Relaxed structures: I-4 Ni3P(110) on Im-3m W(110)

2 cells of Ni3P(110) on 8 of W(110), with [001] along [1-10]; the film is strained by +3.5% and +1.0% in the plane and −1.9% along its normal. The learned potential PET-MAD placed the film on the substrate, for up to three pairs of terminations. DFT then relaxed up to 6 Å on each side of the interface, with the rest of the substrate held and the rest of the film rigid, and the same atoms of each slab alone.

The strained slab of I-4 Ni3P(110) alone (48 Ni and 16 P atoms), relaxed in r2SCAN+rVV10:
64
Lattice="-3.6475 2.5792 0 -7.295 -10.3168 0 0 0 24" pbc="T T F"
Ni -7.341 -8.424 6.751
Ni -6.776 -5.83 6.795
Ni -5.517 -1.976 6.752
Ni -4.952 0.618 6.795
P -8.766 -6.625 6.888
P -3.295 -2.756 6.888
Ni -4.51 -4.583 6.99
Ni -2.686 1.866 6.989
P -6.68 -3.74 7.249
P -1.209 0.129 7.248
Ni -5.061 -7.135 7.692
Ni -3.237 -0.686 7.693
Ni -10.055 -6.737 8.737
Ni -4.583 -2.868 8.737
Ni -7.482 -7.032 8.827
Ni -5.659 -0.583 8.827
Ni -6.1 -5.009 9.08
Ni -4.276 1.439 9.08
Ni -7.206 -2.718 9.192
Ni -1.735 1.151 9.192
Ni -8.8 -4.808 10.111
Ni -3.329 -0.939 10.111
P -8.88 -7.073 10.447
P -3.408 -3.204 10.447
P -6.926 -4.044 10.937
P -1.455 -0.175 10.937
Ni -7.292 -8.684 10.98
Ni -5.468 -2.236 10.98
Ni -7 -6.226 11.328
Ni -4.808 -4.832 11.32
Ni -5.176 0.222 11.328
Ni -2.984 1.616 11.32
Ni -9.058 -6.966 12.632
Ni -3.587 -3.097 12.632
Ni -8.455 -4.431 12.704
Ni -2.984 -0.562 12.704
P -6.853 -7.8 13.026
Ni -6.228 -3.34 13.009
P -5.029 -1.352 13.026
Ni -0.756 0.529 13.009
P -4.608 -4.945 13.549
P -2.784 1.503 13.549
Ni -6.732 -5.778 13.869
Ni -4.908 0.67 13.869
Ni -8.204 -7.976 14.774
Ni -6.38 -1.528 14.774
Ni -9.343 -5.692 14.902
Ni -3.872 -1.823 14.902
Ni -7.893 -3.723 15.168
Ni -2.421 0.146 15.168
Ni -5.376 -3.968 15.253
Ni -3.552 2.48 15.253
Ni -6.973 -5.962 16.282
Ni -1.501 -2.093 16.282
P -7.072 -8.153 16.726
P -5.248 -1.705 16.726
Ni -9.186 -7.317 17.004
Ni -3.715 -3.448 17.004
P -5.044 -5.205 17.097
P -3.221 1.243 17.097
Ni -8.78 -4.772 17.201
Ni -6.538 -3.38 17.247
Ni -3.309 -0.903 17.201
Ni -1.067 0.488 17.247
